Computed properties of LiAgInTaTe4 (P222)

LiAgInTaTe4 was derived from Ag2CuTaTe4 (P-42m; itself a constructed crystal) by replacing 50% of the Ag by Li in an ordered pattern, then replacing Cu by In.

Method
The geometry is from r2SCAN (VASP, 520 eV cutoff) under symmetry constraints. Single-point runs followed with the hybrid HSE06 (VASP). Values from PBEsol (VASP) and the machine-learned potential PET-OMAD-S follow a separate relaxation.

Computing times, on virtual CPUs of a shared Intel Xeon server
Method | k-points | One run
r2SCAN (VASP) | 6×6×6 | not given
r2SCAN (GPAW) | 6×6×6 | 3.2 min on 8 CPUs
PBEsol (VASP) | 6×6×6 | not given
HSE06 (VASP) | 6×6×6 | not given
PET-OMAD-S | n/a | under 1 s on 1 CPU
One run is the wall time to compute the 8-atom cell from scratch, at fixed geometry with those k-points, plus any analysis of its bands, orbitals and charges, which differs between methods. HSE06 (VASP) takes its exact exchange from every second k-point along each axis.

A machine-learned potential finds that this structure, once disturbed, distorts and gains at least 132 meV per atom. HSE06 tends to make a metal's bands too wide and its moments too large, so a GGA is often nearer to measurement. The density of states is a broadened average over interpolated bands, and can be 20% or more from the value at the Fermi level itself.

Structure
The crystal is orthorhombic (P222). Its primitive cell in extended XYZ format, in Å:
8
Lattice="7.0231 0 0 0 6.6822 0 0 0 5.8211" pbc="T T T"
In 3.512 3.341 2.911
Li 0 3.341 0
Ag 3.512 0 0
Te 5.308 1.661 1.272
Te 1.715 1.661 4.549
Te 1.715 5.021 1.272
Te 5.308 5.021 4.549
Ta 3.512 3.341 0

Stability
At 0 K, PET-OMAD-S finds almost no stiffness against one strain.

Properties
Property | r2SCAN | HSE06 | PBEsol | PET-OMAD-S
Formation energy (eV/atom) | −0.291 | n/a | −0.143 | −0.180
Volume per atom (Å³) | 34.15 | n/a | 31.93 | 30.57
Density of states at E_F (states/eV per atom) | 0.35 | 0.19 | 0.56 | n/a

It has no band gap in r2SCAN, and the states at the Fermi level are mainly Te p and Ta d. It has none in HSE06 either.